Hexagonal Ti4InGeC2 from first principles

Ti4InGeC2 was built from Ti4InAlC2 (P-6m2; itself a constructed crystal) by replacing Al by Ge.

How was it computed?
The geometry is from r2SCAN (our DFT code, 500 eV cutoff) under symmetry constraints. Values from PBEsol (our DFT code) follow a separate relaxation.

Computing times, on virtual CPUs of a shared AMD EPYC server
Method | k-points | One run
r2SCAN (our DFT code) | 14×14×3 | 46 s on 1 CPU
PBEsol (our DFT code) | 14×14×3 | 31 s on 1 CPU
OFR2 (VASP) | 14×14×3 | not given
SCAN (VASP) | 14×14×3 | not given
HSE06 (our DFT code) | 11×11×3 | 44 s on 6 CPUs
One run is the wall time to compute the 8-atom cell from scratch, at fixed geometry with those k-points, plus any analysis of its bands, orbitals and charges, which differs between methods.

The formation energy's elemental references include diamond-cubic C. The resistivity is only the part that phonons cause in a perfect, ordered crystal, by the Boltzmann equation with harmonic phonons and no thermal expansion. In tests, half of 74 compounds measured 1.1 to 2 times r2SCAN's value, or 1.2 to 2.1 times PBEsol's, in part from their defects. A quarter measured more, carbides often several times as much, and a few about a third less than was computed. The mean over directions is the inverse of the mean conductivity, and is near a polycrystal's value.

Where are the atoms?
data_Ti4InGeC2
_symmetry_space_group_name_H-M 'P-6m2'
_symmetry_Int_Tables_number 187
_cell_length_a 3.111
_cell_length_b 3.111
_cell_length_c 13.516
_cell_angle_alpha 90
_cell_angle_beta 90
_cell_angle_gamma 120
loop_
_atom_site_label
_atom_site_fract_x
_atom_site_fract_y
_atom_site_fract_z
C1 0.3333 0.6667 0.2611
Ge1 0 0 0.5
Ti1 0.6667 0.3333 0.3461
Ti2 0 0 0.1791
In1 0.6667 0.3333 0

What does the calculation predict?
Method | Formation energy (eV/atom) | Volume per atom (Å³) | Resistivity from phonons at 300 K (mean over directions), in μΩ cm | Bulk modulus (GPa)
r2SCAN | −0.875 | 14.16 | 20.4 | n/a
PBEsol | −0.836 | 13.84 | 18.8 | 152

It has no band gap in r2SCAN, and the states at the Fermi level are mainly Ti d. It has none in HSE06 either.

What is known of its stability?
At 0 K, r2SCAN finds no imaginary vibration in a supercell of 400 atoms.